Relaxed structures: Pnma Ni2Si(001) on R-3c TeO3(10-11)

5 cells of Ni2Si(001) on 4 of TeO3(10-11), with [100] along [1-210]; the film is strained by −0.6% and −1.1% in the plane and +1.0% along its normal. The learned potential PET-MAD placed the film on the substrate, for up to three pairs of terminations. DFT then relaxed up to 6 Å on each side of the interface, with the rest of the substrate held and the rest of the film rigid, and the same atoms of each slab alone.

The interface (80 Ni, 108 O, 40 Si and 36 Te atoms), relaxed in r2SCAN+rVV10:
264
Lattice="4.883 0 0 0 18.2793 0 0 0 48" pbc="T T F"
O 0.32 8.348 7.342
O 0.32 17.488 7.342
O 1.044 1.885 7.425
O 1.044 11.025 7.425
O 4.719 7.188 7.7
O 4.719 16.328 7.7
Te 0.057 0.927 8.592
Te 2.387 5.603 8.623
Te 0.057 10.066 8.592
Te 2.387 14.743 8.623
O 0.836 4.578 8.936
O 0.836 13.717 8.936
O 3.227 0.047 8.987
O 3.227 9.186 8.987
O 4.15 2.493 9.488
O 1.747 7.114 9.542
O 4.15 11.633 9.488
O 1.747 16.254 9.542
O 3.327 4.989 10.139
O 3.327 14.129 10.139
O 0.884 0.401 10.237
O 0.884 9.541 10.237
Te 0.007 3.897 10.6
Te 0.007 13.036 10.6
Te 2.482 8.538 10.663
Te 2.482 17.678 10.663
O 1.593 2.907 11
O 4.045 7.499 11.006
O 1.593 12.047 11
O 4.045 16.639 11.006
O 3.231 0.86 11.619
O 0.738 5.399 11.556
O 3.231 10 11.619
O 0.738 14.539 11.556
O 4.038 3.315 12.199
O 1.602 7.869 12.219
O 4.038 12.454 12.199
O 1.602 17.008 12.219
Te 0.011 6.849 12.642
Te 0.011 15.989 12.642
Te 2.45 2.299 12.652
Te 2.45 11.438 12.652
O 0.878 1.294 13.039
O 3.315 5.853 13.042
O 0.878 10.433 13.039
O 3.315 14.993 13.042
O 1.755 3.758 13.652
O 4.196 8.328 13.652
O 1.755 12.897 13.652
O 4.196 17.467 13.652
O 3.319 1.656 14.218
O 0.877 6.226 14.218
O 3.319 10.796 14.218
O 0.877 15.366 14.218
Te 0 0.656 14.658
Te 2.442 5.226 14.658
Te 0 9.796 14.658
Te 2.442 14.366 14.658
O 4.005 4.227 15.098
O 1.564 8.796 15.098
O 4.005 13.366 15.098
O 1.564 17.936 15.098
O 0.686 2.125 15.664
O 3.128 6.695 15.664
O 0.686 11.265 15.664
O 3.128 15.835 15.664
O 4.005 0.024 16.229
O 1.564 4.593 16.229
O 4.005 9.163 16.229
O 1.564 13.733 16.229
Te 0 3.594 16.669
Te 2.442 8.164 16.669
Te 0 12.733 16.669
Te 2.442 17.303 16.669
O 3.319 2.594 17.109
O 0.877 7.164 17.109
O 3.319 11.733 17.109
O 0.877 16.303 17.109
O 1.755 0.492 17.675
O 4.196 5.062 17.675
O 1.755 9.632 17.675
O 4.196 14.202 17.675
O 0.877 2.961 18.241
O 3.319 7.53 18.241
O 0.877 12.1 18.241
O 3.319 16.67 18.241
Te 2.442 1.961 18.681
Te 0 6.531 18.681
Te 2.442 11.101 18.681
Te 0 15.67 18.681
O 4.005 0.961 19.121
O 1.564 5.531 19.121
O 4.005 10.101 19.121
O 1.564 14.671 19.121
O 3.128 3.429 19.686
O 0.686 7.999 19.686
O 3.128 12.569 19.686
O 0.686 17.139 19.686
O 1.575 1.35 20.281
O 3.988 5.908 20.28
O 1.567 10.473 20.276
O 4.004 15.047 20.275
Te 0.02 0.337 20.696
Te 2.421 4.887 20.717
Te 0.001 9.464 20.694
Te 2.438 14.04 20.689
O 0.838 13.066 21.121
O 3.349 17.572 21.123
O 0.837 3.918 21.226
O 3.326 8.442 21.198
O 4.152 1.765 21.748
O 4.142 10.909 21.731
O 1.718 6.344 21.808
O 1.736 15.481 21.773
O 3.276 4.266 22.346
O 0.861 8.851 22.32
O 3.293 13.408 22.311
O 0.92 17.977 22.287
Te 4.864 12.395 22.678
Te 2.504 16.959 22.694
Te 4.818 3.232 22.789
Te 2.421 7.837 22.753
O 1.572 11.389 23.04
O 3.994 15.874 23.236
O 1.496 2.258 23.253
O 3.916 6.767 23.328
O 3.255 0.092 23.756
O 0.76 13.775 23.83
O 3.155 9.257 23.879
O 0.619 4.653 23.985
O 1.477 7.363 24.397
O 3.986 11.749 24.363
O 1.562 16.521 24.352
O 3.874 2.598 24.462
Te 2.351 10.804 24.695
Te 2.374 1.45 24.813
Te 0.153 15.312 24.796
Te 0.023 6.219 24.869
O 2.037 14.819 26.212
O 2.575 5.668 26.25
Ni 3.133 16.336 26.511
O 4.384 17.658 26.464
O 0.128 13.17 26.589
O 0.946 2.825 26.693
O 3.275 9.956 26.713
Si 1.691 13.463 27.088
Ni 3.33 0.671 27.324
Ni 3.436 12.066 27.285
Ni 3.537 4.43 27.388
Ni 3.632 8.157 27.497
Si 2.215 2.645 27.734
Si 2.217 6.334 27.727
Si 2.221 10.135 28.042
Si 2.054 17.266 28.186
Ni 4.749 2.638 28.292
Ni 4.723 17.235 28.304
Ni 0.035 6.367 28.402
Ni 0.029 10.11 28.412
Ni 4.599 13.79 28.37
Ni 1.643 8.186 29.022
Ni 1.632 4.514 29.114
Ni 1.661 12.059 29.06
Ni 1.582 0.945 29.168
Ni 1.518 15.345 29.193
Si 4.268 4.541 29.542
Si 4.185 0.85 29.559
Si 4.322 8.218 29.61
Si 4.219 11.905 29.569
Si 4.116 15.515 29.62
Ni 2.995 2.737 30.206
Ni 2.991 6.393 30.193
Ni 2.993 10.039 30.213
Ni 2.978 13.695 30.347
Ni 2.931 17.324 30.288
Ni 0.534 2.71 30.798
Ni 0.506 13.67 30.837
Ni 0.498 17.343 30.781
Ni 0.55 6.367 30.873
Ni 0.554 10.037 30.857
Si 1.792 4.543 31.423
Si 1.791 8.2 31.402
Si 1.778 11.87 31.429
Si 1.746 0.89 31.477
Si 1.746 15.504 31.483
Ni 4.036 4.543 31.845
Ni 4.007 0.899 31.86
Ni 4.025 8.203 31.867
Ni 4.023 11.852 31.872
Ni 4.026 15.522 31.899
Ni 2.354 2.727 32.702
Ni 2.362 6.373 32.706
Ni 2.355 10.03 32.7
Ni 2.353 13.681 32.741
Ni 2.345 17.344 32.718
Si 4.632 2.72 33.086
Si 4.632 6.376 33.086
Si 4.632 10.032 33.086
Si 4.632 13.688 33.086
Si 4.632 17.344 33.086
Ni 0.965 0.897 33.754
Ni 0.965 4.553 33.754
Ni 0.965 8.209 33.754
Ni 0.965 11.865 33.754
Ni 0.965 15.52 33.754
Ni 3.408 0.895 34.344
Ni 3.408 4.551 34.344
Ni 3.408 8.207 34.344
Ni 3.408 11.862 34.344
Ni 3.408 15.518 34.344
Si 2.193 2.719 35.012
Si 2.193 6.375 35.012
Si 2.193 10.031 35.012
Si 2.193 13.687 35.012
Si 2.193 17.342 35.012
Ni 4.793 2.735 35.389
Ni 4.793 6.39 35.389
Ni 4.793 10.046 35.389
Ni 4.793 13.702 35.389
Ni 4.793 17.358 35.389
Ni 1.544 0.897 36.233
Ni 1.544 4.553 36.233
Ni 1.544 8.209 36.233
Ni 1.544 11.865 36.233
Ni 1.544 15.52 36.233
Si 4.14 0.902 36.621
Si 4.14 4.558 36.621
Si 4.14 8.214 36.621
Si 4.14 11.87 36.621
Si 4.14 15.526 36.621
Ni 2.92 2.728 37.284
Ni 2.92 6.384 37.284
Ni 2.92 10.039 37.284
Ni 2.92 13.695 37.284
Ni 2.92 17.351 37.284
Ni 0.471 2.729 37.814
Ni 0.471 6.385 37.814
Ni 0.471 10.041 37.814
Ni 0.471 13.697 37.814
Ni 0.471 17.353 37.814
Si 1.709 0.9 38.528
Si 1.709 4.556 38.528
Si 1.709 8.212 38.528
Si 1.709 11.867 38.528
Si 1.709 15.523 38.528
Ni 3.95 0.901 38.94
Ni 3.95 4.556 38.94
Ni 3.95 8.212 38.94
Ni 3.95 11.868 38.94
Ni 3.95 15.524 38.94
Ni 2.373 2.728 39.75
Ni 2.373 6.384 39.75
Ni 2.373 10.04 39.75
Ni 2.373 13.696 39.75
Ni 2.373 17.352 39.75
Si 4.675 2.727 40.126
Si 4.675 6.383 40.126
Si 4.675 10.039 40.126
Si 4.675 13.695 40.126
Si 4.675 17.351 40.126
Ni 0.961 0.899 40.639
Ni 0.961 4.555 40.639
Ni 0.961 8.211 40.639
Ni 0.961 11.867 40.639
Ni 0.961 15.523 40.639

The strained slab of Pnma Ni2Si(001) alone (80 Ni and 40 Si atoms), relaxed in r2SCAN+rVV10:
120
Lattice="4.883 0 0 0 18.2793 0 0 0 26.88" pbc="T T F"
Ni 3.49 0.902 6.844
Ni 3.49 4.557 6.844
Ni 3.49 8.213 6.844
Ni 3.49 11.869 6.844
Ni 3.49 15.525 6.844
Si 2.281 2.729 7.298
Si 2.281 6.385 7.298
Si 2.281 10.041 7.298
Si 2.281 13.697 7.298
Si 2.281 17.353 7.298
Ni 0.009 2.73 7.728
Ni 0.01 6.385 7.727
Ni 0.009 10.041 7.728
Ni 0.009 13.697 7.727
Ni 0.009 17.353 7.728
Ni 1.583 0.902 8.529
Ni 1.583 4.558 8.529
Ni 1.583 8.213 8.529
Ni 1.583 11.869 8.529
Ni 1.583 15.525 8.529
Si 4.232 0.902 8.95
Si 4.232 4.558 8.949
Si 4.232 8.213 8.95
Si 4.232 11.869 8.949
Si 4.232 15.525 8.949
Ni 2.974 2.73 9.634
Ni 2.974 6.385 9.634
Ni 2.974 10.041 9.634
Ni 2.974 13.697 9.634
Ni 2.974 17.353 9.634
Ni 0.545 2.729 10.205
Ni 0.545 6.385 10.205
Ni 0.545 10.041 10.205
Ni 0.545 13.697 10.205
Ni 0.545 17.353 10.205
Si 1.791 0.902 10.845
Si 1.791 4.558 10.845
Si 1.791 8.213 10.845
Si 1.791 11.869 10.845
Si 1.791 15.525 10.845
Ni 4.052 0.901 11.245
Ni 4.052 4.557 11.245
Ni 4.052 8.213 11.245
Ni 4.052 11.869 11.245
Ni 4.052 15.524 11.245
Ni 2.391 2.73 12.099
Ni 2.391 6.386 12.099
Ni 2.391 10.042 12.099
Ni 2.391 13.698 12.099
Ni 2.391 17.354 12.099
Si 4.665 2.729 12.473
Si 4.665 6.385 12.473
Si 4.665 10.04 12.473
Si 4.665 13.696 12.473
Si 4.665 17.352 12.473
Ni 0.998 0.905 13.141
Ni 0.998 4.561 13.141
Ni 0.998 8.217 13.141
Ni 0.998 11.873 13.141
Ni 0.998 15.529 13.141
Ni 3.441 0.903 13.731
Ni 3.441 4.559 13.731
Ni 3.441 8.215 13.731
Ni 3.441 11.871 13.731
Ni 3.441 15.527 13.731
Si 2.226 2.727 14.4
Si 2.226 6.383 14.4
Si 2.226 10.039 14.4
Si 2.226 13.695 14.4
Si 2.226 17.351 14.4
Ni 4.826 2.743 14.777
Ni 4.826 6.399 14.777
Ni 4.826 10.055 14.777
Ni 4.826 13.71 14.777
Ni 4.826 17.366 14.777
Ni 1.577 0.905 15.621
Ni 1.577 4.561 15.621
Ni 1.577 8.217 15.621
Ni 1.577 11.873 15.621
Ni 1.577 15.529 15.621
Si 4.173 0.911 16.008
Si 4.173 4.566 16.008
Si 4.173 8.222 16.008
Si 4.173 11.878 16.008
Si 4.173 15.534 16.008
Ni 2.953 2.736 16.672
Ni 2.953 6.392 16.672
Ni 2.953 10.048 16.672
Ni 2.953 13.704 16.672
Ni 2.953 17.359 16.672
Ni 0.504 2.737 17.202
Ni 0.504 6.393 17.202
Ni 0.504 10.049 17.202
Ni 0.504 13.705 17.202
Ni 0.504 17.361 17.202
Si 1.742 0.908 17.915
Si 1.742 4.564 17.915
Si 1.742 8.22 17.915
Si 1.742 11.876 17.915
Si 1.742 15.532 17.915
Ni 3.983 0.909 18.327
Ni 3.983 4.565 18.327
Ni 3.983 8.221 18.327
Ni 3.983 11.876 18.327
Ni 3.983 15.532 18.327
Ni 2.406 2.736 19.138
Ni 2.406 6.392 19.138
Ni 2.406 10.048 19.138
Ni 2.406 13.704 19.138
Ni 2.406 17.36 19.138
Si 4.708 2.736 19.514
Si 4.708 6.391 19.514
Si 4.708 10.047 19.514
Si 4.708 13.703 19.514
Si 4.708 17.359 19.514
Ni 0.994 0.907 20.026
Ni 0.994 4.563 20.026
Ni 0.994 8.219 20.026
Ni 0.994 11.875 20.026
Ni 0.994 15.531 20.026
